Relaxed structures from a DFT study of an O vacancy near the interface of amorphous SiO2 on amorphous InGaZnO4

They can include metastable forms and reference structures, such as a clean host or a free molecule. Learned potentials proposed many of the starting structures, and made any amorphous part.

A periodic cell (Ga40In40O299Si70Zn40, charge +2), relaxed in HSE06:
489
Lattice="11 11 0 -11 11 0 0 0 26.3236" pbc="T T T"
O -6.233 10.318 0.012
O 4.756 10.308 0.023
Si -1.686 10.084 0.109
Si 9.311 10.085 0.102
O -3.373 9.972 0.215
O 7.62 9.969 0.188
O -1.228 11.554 0.406
O 9.757 11.551 0.435
O -4.278 12.901 0.41
O 6.712 12.897 0.407
O 1.564 7.487 0.514
O 1.562 18.494 0.53
Zn -2.154 2.155 0.559
Zn 0.444 5.806 0.575
Zn -2.15 13.153 0.568
O -6.347 14.761 0.559
O 4.651 14.763 0.562
Zn 0.435 16.811 0.595
O 2.17 2.502 0.715
Ga -4.731 11.164 0.721
Ga 6.268 11.158 0.717
O 2.167 13.495 0.733
O -8.854 10.448 0.816
O 2.13 10.435 0.819
In -5.597 5.799 0.92
In 5.393 5.801 0.904
O -1.46 6.049 0.993
O -1.473 17.05 0.997
O -4.343 7.454 1.123
O 6.638 7.462 1.111
O -0.989 9.058 1.183
O -1.004 20.044 1.169
In -2.372 7.605 1.862
Ga 0.935 8.732 1.901
In -2.395 18.608 1.855
Ga 0.928 19.726 1.911
Zn 3 3.874 1.962
Zn 3.004 14.877 1.971
O -1.937 3.232 2.152
O 1.054 4.735 2.184
In -9.1 12.008 2.188
In 1.898 12.001 2.196
O -1.918 14.204 2.174
O 1.054 15.734 2.199
O -4.972 10.79 2.485
O 6.024 10.794 2.483
O 4.316 5.414 2.667
Zn -6.402 9.392 2.736
Zn 4.591 9.397 2.718
O 4.318 16.415 2.681
O 2.715 8.473 2.845
Ga -0.305 3.611 2.85
O -8.278 8.468 2.854
Ga -0.296 14.605 2.874
O -0.014 7.495 3.088
O 0.742 10.268 3.132
O -0.018 18.489 3.092
O 0.739 21.257 3.118
O -5.005 13.839 3.197
O 5.994 13.844 3.208
O 0.445 2.012 3.315
O -7.504 10.943 3.366
O 3.486 10.946 3.369
O 0.489 13.028 3.377
O -7.879 13.537 3.432
Zn -3.144 13.492 3.433
O 3.137 13.546 3.444
Zn 7.853 13.488 3.403
O -2.834 8.558 3.641
O 8.152 8.559 3.639
Zn 3.659 6.993 3.744
Zn -3.588 10.308 3.828
Zn 7.395 10.309 3.844
Ga -5.46 15.511 3.788
Ga 5.54 15.514 3.805
Zn 3.661 17.996 3.765
O -3.997 5.616 3.92
Zn 0.811 5.907 3.877
O -3.994 16.611 3.913
Zn 0.806 16.91 3.892
In -5.976 12.207 4.012
In 5.017 12.212 4.009
Ga 2.224 9.843 4.17
Ga -8.777 9.853 4.163
O -2.444 11.849 4.219
O 8.532 11.86 4.222
O -5.864 8.228 4.295
O 5.134 8.224 4.265
O -0.64 4.524 4.492
O -0.644 15.522 4.51
In -0.382 0.628 4.637
In -0.373 11.614 4.655
Zn -4.154 7.412 4.831
Zn 6.838 7.403 4.82
In -1.05 8.162 4.763
In -1.058 19.168 4.757
O 2.412 6.143 4.939
O 2.412 17.13 4.953
Ga 2.505 13.199 5.145
Ga -8.473 13.199 5.152
In -2.578 4.954 5.341
O -4.808 10.914 5.272
O 6.16 10.912 5.281
O -9.298 11.561 5.401
O 1.71 11.557 5.449
In -2.597 15.95 5.359
O -6.251 15.58 5.452
O 4.746 15.576 5.471
O -3.707 14.181 5.607
O 7.287 14.205 5.627
O -8.416 9.017 5.72
O 2.619 9.014 5.723
O -0.479 9.84 5.72
O -0.538 20.861 5.705
O -2.422 6.963 5.818
O -2.423 17.959 5.816
O -6.781 12.868 5.889
O 4.197 12.864 5.89
Zn -5.914 9.337 5.987
Zn 5.048 9.309 5.962
O 0.173 7.018 6.106
O 0.172 18.026 6.103
O -0.927 1.871 6.302
O 1.851 3.553 6.261
Zn -0.149 3.662 6.33
Ga 3.135 4.977 6.282
In -3.103 12.241 6.324
In 7.905 12.264 6.328
O -0.916 12.852 6.318
O 1.849 14.536 6.308
Zn -0.166 14.648 6.327
Ga 3.134 15.975 6.298
Ga 1.878 7.522 6.517
Ga 1.874 18.525 6.524
Ga -5.356 14.539 6.731
Ga 5.667 14.568 6.75
O -4.757 7.998 7.005
O 6.222 7.977 6.979
O -1.584 4.806 7.288
In -9.022 10.489 7.253
In 1.986 10.48 7.286
O -1.577 15.802 7.299
O 2.963 6.365 7.458
Ga -1.004 6.641 7.505
O -2.824 10.559 7.507
O 8.134 10.576 7.525
O 2.959 17.369 7.469
Ga -1.008 17.646 7.495
Zn -0.962 9.823 7.585
O -6.766 10.164 7.555
O 4.239 10.161 7.553
Ga -6.532 11.99 7.622
Ga 4.504 11.978 7.556
O -4.896 12.843 7.577
O 6.105 12.875 7.593
Zn -0.992 20.858 7.584
O -4.451 4.944 7.732
O -4.43 15.926 7.686
Ga -3.468 8.892 7.941
Ga 7.52 8.876 7.895
O -7.022 14.882 7.883
O 3.967 14.883 7.911
O 1.568 8.622 8.18
O -8.286 12.263 8.185
O -1.795 19.149 8.246
O 1.568 19.627 8.192
Zn -0.658 1.669 8.326
O -1.785 8.141 8.272
O 2.776 12.251 8.276
Zn -0.685 12.639 8.335
Ga 2.358 3.028 8.425
Zn 5.701 6.626 8.379
Zn -5.289 6.678 8.399
O -10.71 10.991 8.443
Ga 2.342 14.032 8.414
O 0.286 10.97 8.506
O -2.542 13.245 8.458
O 8.467 13.269 8.462
Ga -3.033 4.077 8.591
Ga -3.037 15.046 8.576
O 0.529 3.273 8.729
O 0.336 6.177 8.793
O 0.517 14.235 8.777
O 0.33 17.176 8.794
Ga -4.22 12.491 9.347
In 2.255 6.983 9.403
Ga 6.839 12.534 9.368
In 2.272 17.985 9.408
O 4.341 7.623 9.484
O -6.661 7.667 9.502
O 6.849 9.12 9.614
Ga -0.226 4.692 9.673
O -4.137 9.169 9.652
In -6.255 9.648 9.7
In 4.759 9.585 9.657
O -6 11.733 9.66
O 5.107 11.671 9.653
Ga -0.232 15.696 9.667
Zn -6.225 15.093 9.783
Zn 4.81 15.153 9.763
O -4.432 14.314 9.903
O 6.582 14.328 9.948
O -2.062 4.892 9.952
Zn 0.872 9.697 10.041
O -2.067 15.792 9.986
Zn 0.885 20.632 9.971
O -7.923 14.033 10.232
O 3.016 14.041 10.271
O -4.682 6.206 10.432
O -4.69 17.162 10.448
O 3.477 5.571 10.562
O 3.525 16.57 10.573
O -8.175 10.127 10.727
O 2.812 10.159 10.682
In 3.32 12.112 10.714
O -3.37 11.768 10.804
In -2.646 9.797 10.947
In 8.31 9.81 10.874
O 10.285 10.368 10.852
O 7.642 11.802 10.861
In -7.873 12.129 10.961
O 1.363 8.03 11.113
O -0.645 10.456 11.085
O 1.364 18.983 11.102
Ga -3.052 5.889 11.217
O 0.536 5 11.329
Ga 4.771 6.739 11.297
Ga -6.209 6.789 11.29
O 0.546 15.955 11.331
Ga -3.079 16.79 11.25
O -1.192 2.521 11.451
Zn 2.362 4.292 11.521
Zn 2.398 15.337 11.566
O -1.983 7.295 11.7
In -3.35 13.706 11.723
O -1.961 18.135 11.748
O -1.348 13.439 11.832
In 7.799 13.736 11.79
Ga -0.404 0.898 11.873
O 1.288 1.587 11.998
O 4.714 8.498 12.041
O -6.273 8.519 12.056
Ga -0.403 11.905 12.218
In 0.123 6.93 12.39
O -5.309 13.472 12.365
In 0.13 17.85 12.369
O 5.812 13.56 12.466
Zn -0.362 3.838 12.639
O -3.419 4.684 12.568
O -3.478 15.606 12.607
In 2.676 8.945 12.713
In -8.33 8.967 12.699
Zn -0.181 14.692 12.695
O -3.441 9.48 12.841
O 7.547 9.487 12.783
O 3.635 12.033 12.779
O 0.978 13.047 12.759
O -7.406 12.068 13.038
O 4.528 5.736 13.067
O 4.568 16.787 13.093
O 2.164 6.886 13.414
O 9.91 11.007 13.413
Si 5.073 12.471 13.427
O 2.18 17.94 13.422
O 2.439 4.182 13.459
Zn -2.511 7.881 13.546
Ga -5.268 9.165 13.533
Ga 5.748 9.165 13.502
Si -5.919 12.506 13.542
O 2.473 15.299 13.518
Zn -2.495 18.913 13.486
O -0.74 5.485 13.668
O 1.302 10.122 13.721
O -5.091 11.114 13.699
O -1.153 11.054 13.717
O 5.933 11.138 13.681
Zn 7.918 11.215 13.74
O -0.623 16.274 13.737
O -0.593 19.342 13.714
O -0.637 8.373 13.817
O -9.653 10.137 13.77
In 5.9 15.243 13.822
Si 3.085 5.639 13.901
Zn -3.144 11.134 13.893
In -5.161 15.219 13.857
Si 3.141 16.75 13.944
In 1.93 2.032 14.005
O 8.231 13.107 14.022
O -0.123 2.65 14.145
In 2.465 13.251 14.203
Si -0.179 20.845 14.158
Si -0.169 9.84 14.29
O -4.362 7.71 14.391
O 6.668 7.713 14.351
O -3.029 13.07 14.35
O -6.913 9.195 14.534
O 4.092 9.248 14.495
O 4.624 13.479 14.621
O -5.989 13.532 14.761
Si -1.51 2.53 14.983
Si -1.225 5.436 15.207
Si -1.173 16.446 15.235
O -2.365 6.593 15.41
O -2.316 17.591 15.357
O -4.656 5.225 15.487
O 3.445 5.636 15.478
Si -2.129 13.511 15.527
O -4.556 16.224 15.484
O 3.437 16.742 15.532
O -1.867 4.003 15.56
Si -4.008 6.663 15.6
Si -3.974 17.682 15.57
O -1.807 15.015 15.739
O -0.67 20.987 15.71
O -0.522 9.993 15.892
O -8.873 12.986 15.974
Si -6.925 9.663 16.097
Si 4.074 9.709 16.066
O 1.847 12.995 16.071
O -1.247 1.523 16.211
O 0.04 5.712 16.151
O 0.062 16.723 16.197
O -5.586 10.557 16.302
O 5.403 10.593 16.285
O -1.297 12.515 16.407
O -8.224 10.498 16.525
O 2.767 10.564 16.452
O -3.076 10.727 16.524
O 7.903 10.799 16.514
Si 9.517 10.996 16.672
Si -1.475 10.903 16.803
Si 3.603 5.128 17.015
O -4.346 7.327 17.026
O 6.656 7.369 16.977
O 4.356 14.752 17.012
Si 3.6 16.162 17.044
O -6.752 8.432 17.113
O 4.228 8.464 17.063
Si -8.494 11.987 17.145
O -6.575 14.757 17.071
Si 2.399 11.981 17.182
Si -4.487 11.168 17.278
Si 6.508 11.219 17.258
O -4.63 12.793 17.347
O 6.249 12.817 17.34
O 2.106 4.967 17.62
Si 0.588 5.526 17.646
O 2.109 15.993 17.663
Si 0.591 16.532 17.701
Si 5.284 7.513 17.834
O 4.471 6.131 17.947
Si -5.705 7.485 17.89
Si -6.002 13.534 17.922
Si 4.914 13.553 17.924
O -7.146 12.402 17.971
O 3.723 12.462 17.992
O 4.487 17.099 18.018
O 9.982 10.751 18.185
O -9.671 11.924 18.244
O 0.572 7.01 18.298
O -1.123 10.707 18.344
O 1.253 11.772 18.294
O 0.531 18.007 18.35
O -0.389 4.552 18.492
O -0.383 15.516 18.505
O -4.539 10.579 18.771
O 6.453 10.614 18.752
Si -0.033 0.707 19.054
Si -0.081 11.658 19.167
O -0.881 2.066 19.264
O -5.2 8.093 19.308
O 5.788 8.119 19.255
O -0.885 13.05 19.319
O -5.605 14.074 19.4
O 5.316 14.121 19.384
O 2.612 8.119 19.6
O 2.584 19.099 19.641
Si 1.177 7.382 19.734
Si -0.636 3.573 19.754
Si -0.628 14.564 19.792
Si 1.136 18.392 19.784
Si -5.121 9.604 19.921
Si 5.883 9.624 19.888
O -6.651 9.938 20.334
O 4.355 9.953 20.32
O 3.152 3.978 20.426
O 0.198 8.39 20.532
O -10.692 11.042 20.474
O 3.129 15.039 20.47
O 1.394 6.019 20.555
O 0.269 11.026 20.593
O 1.316 17.026 20.612
O 0.163 19.414 20.559
O 0.677 3.518 20.68
O -1.876 4.088 20.678
O 0.682 14.504 20.712
Si -6.268 14.821 20.66
Si 4.71 14.857 20.673
O -1.868 15.104 20.696
O 5.291 5.331 20.861
Si -7.669 8.82 20.89
Si 3.357 8.813 20.863
O 5.287 16.358 20.879
Si 1.809 4.562 21.082
Si 1.78 15.582 21.134
O 6.737 9.772 21.239
O -4.26 9.771 21.26
Si 0.646 9.688 21.404
Si 0.625 20.748 21.366
O 4.089 7.638 21.713
O -8.804 9.591 21.739
O 2.224 9.56 21.738
O -6.944 7.649 21.755
O -6.006 13.972 22.005
O 4.989 13.99 22.001
Si -5.98 6.397 22.087
Si 5.042 6.383 22.062
Si -2.17 3.951 22.262
Si -2.159 14.974 22.284
O 6.504 6.941 22.412
O -4.527 6.963 22.446
O -3.444 14.049 22.54
O 7.558 14.004 22.524
O 1.953 4.71 22.675
O 1.916 15.719 22.725
O -2.091 8.014 22.842
O -0.109 9.729 22.806
Si -4.193 10.361 22.783
Si 6.763 10.358 22.767
O -2.084 19.052 22.839
O -0.159 20.855 22.75
O -4.865 11.826 22.885
O 6.074 11.817 22.871
O -0.831 3.428 22.993
O -2.472 5.393 22.987
Si -4.864 13.423 22.998
Si 6.124 13.415 22.988
O -0.826 14.428 23.009
O -2.426 16.423 23.005
O -2.604 10.588 23.058
O 8.339 10.611 23.084
Si -3.14 6.861 23.219
Si -3.122 17.886 23.212
O 4.39 5.557 23.322
O 4.371 16.551 23.334
Si -1.546 9.434 23.426
Si 9.439 9.487 23.412
O 6.11 9.351 23.823
Si 2.939 5.058 23.887
O -4.841 9.37 23.854
Si 2.928 16.056 23.919
O -5.213 13.881 24.514
O 5.79 13.882 24.509
Si -0.429 3.456 24.563
Si -0.428 14.458 24.581
O 2.376 6.344 24.713
O 0.736 2.372 24.823
O 2.975 3.698 24.783
O -3.407 6.9 24.827
O 0.732 13.369 24.841
O 2.973 14.69 24.802
O 2.38 17.34 24.753
O -3.403 17.922 24.818
O -1.348 9.382 25.016
O -1.321 20.425 24.997
O -8.164 9.086 25.079
O 2.828 9.086 25.071
O -8.022 11.924 25.105
O 2.973 11.919 25.12
O -0.111 4.944 25.165
O -0.106 15.945 25.182
O -1.865 3.186 25.308
O -1.867 14.194 25.319
Si 2.247 2.372 25.419
Si 2.243 13.366 25.436
In -2.296 5.265 25.646
In -4.793 8.447 25.635
In 6.189 8.449 25.616
In -2.297 16.277 25.639
Si 2.756 7.575 25.696
Si 2.763 18.582 25.721
Si -7.836 10.484 25.881
Si 3.154 10.475 25.885
Si -5.045 14.217 26.084
Si 5.949 14.215 26.082
O -6.684 7.291 26.198
O 4.309 7.282 26.172
O -4.123 4.549 26.316
O -4.123 15.557 26.309

A periodic cell (Ga40In40O299Si70Zn40, charge +1, net moment 1 μB), relaxed in HSE06:
489
Lattice="11 11 0 -11 11 0 0 0 26.3236" pbc="T T T"
O 4.773 10.321 0.006
Si -1.681 10.085 0.092
Si 9.317 10.085 0.1
O -3.37 9.97 0.181
O 7.628 9.971 0.194
O -1.235 11.555 0.408
O 9.763 11.555 0.421
O -4.276 12.901 0.419
O 6.722 12.902 0.405
O 1.56 7.498 0.52
O 1.558 18.502 0.528
Zn -2.148 2.159 0.57
Zn 0.437 5.809 0.587
Zn -2.153 13.154 0.586
O -6.347 14.758 0.566
O 4.659 14.766 0.558
Zn 0.432 16.814 0.594
O 2.171 2.509 0.721
Ga -4.72 11.16 0.718
Ga 6.278 11.165 0.723
O 2.18 13.51 0.729
O -8.826 10.465 0.818
O 2.154 10.461 0.817
In -5.602 5.804 0.911
In 5.39 5.8 0.908
O -1.47 6.057 0.98
O -1.475 17.056 0.995
O -4.352 7.462 1.105
O 6.638 7.46 1.119
O -0.995 9.051 1.165
O -1 20.046 1.17
In -2.384 7.611 1.853
Ga 0.929 8.722 1.914
In -2.393 18.611 1.865
Ga 0.925 19.717 1.926
Zn 2.996 3.876 1.975
Zn 2.998 14.882 1.982
O -1.945 3.223 2.17
O 1.045 4.733 2.192
In -9.093 12.01 2.196
In 1.905 12.011 2.198
O -1.942 14.22 2.181
O 1.045 15.735 2.197
O -4.967 10.776 2.477
O 6.031 10.788 2.484
O 4.313 5.412 2.671
Zn -6.398 9.386 2.747
Zn 4.599 9.396 2.736
O 4.316 16.411 2.673
O 2.716 8.472 2.848
Ga -0.311 3.604 2.863
O -8.282 8.465 2.857
Ga -0.311 14.608 2.87
O -0.021 7.485 3.088
O -10.253 10.258 3.115
O 0.744 10.261 3.119
O -0.026 18.486 3.101
O -5.012 13.835 3.198
O 5.987 13.83 3.204
O 0.442 2.004 3.318
O 0.454 13.013 3.332
O -7.496 10.937 3.371
O 3.494 10.946 3.37
O -7.88 13.533 3.439
Zn 7.851 13.483 3.437
Zn -3.149 13.497 3.457
O 3.121 13.546 3.455
O -2.84 8.553 3.635
O 8.157 8.559 3.647
Zn 3.657 6.994 3.754
Zn -3.591 10.304 3.84
Ga -5.462 15.508 3.794
Ga 5.54 15.504 3.796
Zn 3.658 17.99 3.762
O -3.996 5.601 3.916
Zn 0.802 5.9 3.893
Zn 7.399 10.306 3.853
O -3.997 16.607 3.92
Zn 0.798 16.902 3.898
In -5.971 12.201 4.019
In 5.021 12.204 4.031
Ga 2.224 9.85 4.168
Ga -8.775 9.854 4.17
O -2.454 11.846 4.229
O 8.542 11.847 4.238
O -5.863 8.213 4.292
O 5.13 8.221 4.277
O -0.646 4.517 4.501
O -0.65 15.521 4.508
In -0.377 11.616 4.645
In -0.376 0.62 4.651
Zn -4.157 7.397 4.829
Zn 6.832 7.401 4.834
In -1.059 8.154 4.764
In -1.062 19.157 4.778
O 2.41 6.137 4.944
O 2.407 17.13 4.948
Ga -8.46 13.198 5.165
Ga 2.525 13.197 5.17
O -4.824 10.898 5.272
O 6.161 10.899 5.28
In -2.59 4.942 5.359
O -9.282 11.557 5.403
O 1.711 11.557 5.423
In -2.602 15.951 5.374
O -6.251 15.575 5.458
O 4.747 15.571 5.461
O -3.711 14.174 5.606
O 7.283 14.179 5.614
O -8.395 9.012 5.722
O 2.608 9.012 5.719
O -0.479 9.835 5.703
O -0.465 20.837 5.71
O -2.43 6.954 5.811
O -2.434 17.961 5.821
O -6.765 12.871 5.901
O 4.214 12.866 5.917
Zn -5.921 9.32 5.994
Zn 5.052 9.317 5.984
O 0.171 7.01 6.105
O 0.17 18.009 6.123
O -0.916 1.861 6.312
O 1.854 3.553 6.258
Zn -0.143 3.652 6.338
Ga 3.138 4.971 6.291
In -3.095 12.246 6.345
O -0.911 12.855 6.307
O 1.85 14.545 6.299
Zn -0.161 14.652 6.33
Ga 3.139 15.976 6.293
In 7.91 12.257 6.356
Ga 1.877 7.517 6.516
Ga 1.875 18.524 6.522
Ga -5.361 14.529 6.742
Ga 5.649 14.538 6.745
O -4.764 7.976 7.006
O 6.219 7.964 6.978
O -1.576 4.794 7.289
In -9.013 10.484 7.258
In 1.982 10.476 7.27
O -1.573 15.795 7.294
O 2.98 6.372 7.453
Ga -0.993 6.625 7.514
O -2.834 10.531 7.479
O 8.176 10.525 7.459
O 2.968 17.372 7.461
Ga -0.99 17.621 7.533
Zn -0.974 9.819 7.572
O -6.757 10.154 7.568
O 4.226 10.162 7.564
Ga -6.514 11.978 7.638
Ga 4.479 11.983 7.641
O -4.888 12.842 7.603
O 6.104 12.853 7.609
Zn -0.963 20.824 7.585
O -4.438 4.919 7.707
O -4.43 15.913 7.695
Ga -3.472 8.87 7.939
Ga 7.524 8.86 7.889
O -7.023 14.881 7.895
O 3.974 14.887 7.898
O 1.566 8.608 8.181
O -8.269 12.255 8.185
O 2.72 12.255 8.237
O 1.566 19.62 8.19
Zn -0.662 1.654 8.34
O -1.784 8.125 8.264
Zn -0.667 12.638 8.328
O -1.791 19.127 8.262
Zn -5.294 6.645 8.397
Zn 5.7 6.63 8.393
O -10.7 10.981 8.45
Ga 2.35 14.035 8.413
Ga 2.374 3.014 8.452
O 0.283 10.962 8.466
O -2.531 13.23 8.45
O 8.459 13.244 8.464
Ga -3.04 4.048 8.598
Ga -3.045 15.03 8.596
O 0.542 3.253 8.736
O 0.352 6.155 8.79
O 0.526 14.233 8.772
O 0.345 17.147 8.825
In 2.286 6.961 9.401
Ga -4.204 12.493 9.39
Ga 6.771 12.528 9.408
In 2.277 17.978 9.405
O 4.353 7.641 9.502
O -6.657 7.651 9.502
O 6.838 9.161 9.592
Ga -0.219 4.674 9.673
O -4.134 9.152 9.651
In -6.246 9.629 9.711
In 4.735 9.624 9.693
O -5.977 11.717 9.681
O 5.011 11.721 9.675
Ga -0.229 15.661 9.701
Zn -6.187 15.077 9.808
Zn 4.795 15.113 9.783
O -2.056 4.872 9.95
O -4.393 14.306 9.936
Zn 0.877 9.614 9.982
O 6.585 14.331 9.956
O -2.06 15.82 9.962
Zn 0.904 20.636 9.984
O -7.896 14.015 10.246
O 3.065 14.04 10.243
O -4.692 6.177 10.428
O -4.676 17.161 10.447
O 3.512 5.557 10.562
O 3.493 16.564 10.572
O -8.153 10.12 10.745
O 2.789 10.118 10.67
O -3.319 11.751 10.819
In 8.32 9.792 10.861
O 10.296 10.362 10.859
O 7.638 11.788 10.851
In 3.071 12.111 10.853
In -2.639 9.746 10.955
O -0.648 10.374 10.976
In -7.836 12.119 10.998
O 1.386 7.978 11.098
O 1.374 18.986 11.101
Ga -3.06 5.866 11.215
Ga -3.062 16.79 11.242
O 0.555 4.973 11.326
Ga 4.793 6.74 11.308
Ga -6.22 6.757 11.291
O -1.164 2.503 11.448
O 0.501 15.918 11.379
Zn 2.391 4.287 11.526
Zn 2.346 15.302 11.523
O -1.994 7.276 11.687
O -1.197 13.456 11.669
O -1.972 18.17 11.72
In -3.26 13.64 11.813
In 7.829 13.718 11.793
Ga -0.373 0.884 11.878
O 1.315 1.574 12.017
O 4.746 8.504 12.05
Ga -0.321 11.869 12.025
O -6.256 8.486 12.065
O 1.322 12.726 12.246
In 0.14 6.904 12.372
O -5.278 13.473 12.353
In 0.125 17.867 12.357
O 5.863 13.501 12.476
Zn -0.337 3.818 12.641
O -3.419 4.664 12.566
O -3.405 15.592 12.6
In -8.31 8.931 12.717
In 2.708 8.913 12.703
O 7.566 9.496 12.765
O 3.754 11.868 12.817
Zn -0.329 14.733 12.791
O -3.403 9.477 12.869
O 4.573 5.717 13.069
O -7.376 12.091 13.069
O 4.537 16.703 13.071
O 2.201 6.86 13.396
O 9.954 11.018 13.432
O 2.179 17.887 13.397
O 2.475 4.167 13.46
Zn -2.487 7.864 13.548
Ga -5.244 9.168 13.533
Ga 5.772 9.184 13.524
Si 5.139 12.429 13.461
Si -5.873 12.514 13.543
O 2.409 15.218 13.482
Zn -2.487 18.917 13.484
O -1.046 11.068 13.57
O -0.728 5.471 13.661
O -0.604 8.373 13.743
O 1.377 10.086 13.739
O -5.063 11.109 13.678
O -0.661 16.4 13.731
O -0.593 19.354 13.712
O -9.624 10.107 13.79
O 6.016 11.126 13.805
Zn 7.977 11.201 13.753
In 5.893 15.204 13.818
Si 3.129 5.624 13.899
Zn -3.097 11.147 13.899
In -5.068 15.212 13.882
Si 3.104 16.666 13.913
In 1.959 2.044 14.022
In 2.442 13.115 14.044
O 8.27 13.107 14.017
O -2.874 13.084 14.076
O -0.094 2.658 14.166
Si -0.13 9.842 14.214
Si -0.155 20.84 14.175
O -4.368 7.687 14.372
O 6.696 7.755 14.368
O -6.902 9.202 14.524
O 4.114 9.223 14.51
O 4.616 13.479 14.586
O -5.901 13.528 14.773
Si -1.486 2.53 14.992
Si -1.643 13.564 14.994
Si -1.215 5.432 15.199
Si -1.211 16.46 15.246
O -2.359 6.59 15.383
O -2.325 17.633 15.416
O -4.641 5.203 15.468
O 3.448 5.631 15.483
O -4.609 16.296 15.498
O 3.407 16.679 15.498
O -1.851 4 15.571
Si -4.007 6.645 15.578
O -1.874 15.026 15.625
Si -3.976 17.727 15.599
O -0.656 20.985 15.725
O -0.562 9.982 15.79
O 1.885 12.957 15.937
O -8.869 12.987 15.994
O 0.044 5.718 16.147
Si -6.912 9.677 16.087
Si 4.06 9.678 16.079
O -1.185 12.541 16.146
O -1.243 1.516 16.22
O 0.049 16.709 16.192
O -5.581 10.576 16.282
O 5.386 10.552 16.339
O 2.749 10.534 16.449
O -3.069 10.826 16.4
O -8.215 10.501 16.528
O 7.903 10.786 16.517
Si -1.455 11.011 16.648
Si 9.515 10.989 16.68
Si 3.61 5.117 17.016
O -4.344 7.3 17.01
O 6.638 7.421 17
O 4.379 14.75 17.002
Si 3.585 16.136 17.02
O -6.734 8.44 17.093
O 4.178 8.434 17.083
Si 2.396 11.987 17.106
O -6.593 14.736 17.076
Si -4.457 11.193 17.233
Si -8.499 11.982 17.162
Si 6.509 11.198 17.27
O 6.251 12.797 17.337
O -4.668 12.786 17.4
O 2.109 4.969 17.622
Si 0.594 5.527 17.64
O 2.098 15.955 17.651
Si 0.589 16.53 17.687
Si -5.706 7.472 17.867
Si 5.26 7.511 17.851
O 3.711 12.462 17.937
Si 4.913 13.539 17.906
O 4.482 6.109 17.96
O -7.18 12.407 18.021
Si -6.02 13.527 17.95
O 4.459 17.101 17.981
O 9.956 10.747 18.202
O -1.137 10.804 18.201
O -9.694 11.897 18.244
O 1.236 11.867 18.216
O 0.575 7.008 18.295
O 0.577 18.017 18.321
O -0.384 4.551 18.488
O -0.403 15.566 18.527
O -4.461 10.518 18.701
O 6.471 10.61 18.773
Si -0.051 0.701 19.063
Si -0.104 11.708 19.072
O -0.885 2.07 19.271
O -5.198 8.069 19.291
O 5.753 8.12 19.276
O -0.908 13.088 19.294
O -5.627 14.094 19.421
O 5.301 14.092 19.379
O 2.607 8.117 19.611
O 2.619 19.122 19.607
Si 1.168 7.386 19.732
Si -0.634 3.578 19.753
Si -0.661 14.592 19.788
Si 1.181 18.396 19.753
Si -5.082 9.594 19.87
Si 5.874 9.625 19.899
O -6.611 9.954 20.283
O 4.347 9.972 20.329
O 3.138 4 20.443
O 0.179 8.396 20.512
O -10.719 11.04 20.489
O 0.25 11.027 20.478
O 3.107 14.971 20.478
O 0.202 19.406 20.541
O 1.369 6.03 20.57
O 1.383 17.033 20.58
O 0.672 3.523 20.687
O -1.871 4.102 20.679
O 0.642 14.535 20.722
Si -6.281 14.847 20.674
Si 4.694 14.835 20.664
O -1.901 15.112 20.708
O 5.239 16.352 20.85
O 5.27 5.36 20.873
Si -7.634 8.847 20.852
Si 3.341 8.836 20.867
Si 1.794 4.576 21.096
Si 1.776 15.578 21.124
O -4.242 9.772 21.227
O 6.731 9.762 21.249
Si 0.616 9.723 21.343
Si 0.646 20.741 21.357
O -6.921 7.677 21.73
O 4.07 7.671 21.74
O -8.772 9.623 21.698
O 2.19 9.598 21.707
O -6.019 14.003 22.024
O 5.003 13.99 22
Si -5.984 6.402 22.057
Si 5.025 6.41 22.074
Si -2.157 3.967 22.265
Si -2.18 14.966 22.294
O -4.511 6.932 22.401
O 6.49 6.958 22.427
O 7.566 14.031 22.531
O -3.452 14.024 22.554
O 1.936 4.724 22.69
O -0.153 9.802 22.737
O 1.909 15.733 22.716
O -2.098 8.039 22.831
Si -4.221 10.357 22.755
Si 6.788 10.36 22.769
O -2.077 19.033 22.844
O -0.126 20.806 22.753
O -4.911 11.817 22.854
O 6.112 11.826 22.87
O -0.824 3.433 22.999
O -2.441 5.413 22.992
Si -4.883 13.413 22.998
Si 6.139 13.422 22.989
O -0.842 14.43 23.017
O -2.461 16.41 23.025
O -2.644 10.607 23.072
O 8.372 10.599 23.057
Si -3.138 6.875 23.202
Si -3.134 17.886 23.223
O 4.376 5.579 23.332
O 4.364 16.574 23.316
Si -1.56 9.467 23.404
Si 9.46 9.468 23.407
O -4.869 9.346 23.809
O 6.14 9.366 23.838
Si 2.927 5.075 23.897
Si 2.923 16.075 23.906
O -5.223 13.854 24.523
O 5.794 13.884 24.507
Si -0.424 3.461 24.57
Si -0.428 14.463 24.586
O 2.366 6.362 24.721
O 2.373 17.359 24.739
O 0.741 2.377 24.827
O 2.971 3.717 24.794
O -3.417 6.913 24.808
O 0.742 13.383 24.839
O 2.977 14.712 24.794
O -3.409 17.93 24.829
O -1.318 9.412 24.989
O -1.317 20.421 24.995
O -8.168 9.099 25.077
O 2.833 9.1 25.076
O -8.012 11.94 25.102
O 2.986 11.938 25.111
O -0.106 4.95 25.168
O -0.109 15.955 25.177
O -1.859 3.192 25.314
O -1.859 14.195 25.337
Si 2.252 2.383 25.426
Si 2.254 13.383 25.433
In -2.297 5.277 25.628
In -4.809 8.458 25.614
In 6.191 8.458 25.629
In -2.301 16.279 25.641
Si 2.754 7.591 25.705
Si 2.756 18.595 25.716
Si -7.825 10.498 25.874
Si 3.168 10.495 25.881
Si -5.049 14.211 26.088
Si 5.958 14.219 26.079
O -6.692 7.296 26.191
O 4.306 7.29 26.181
O -4.119 4.559 26.305
O -6.216 10.323 26.305
O -4.132 15.558 26.296
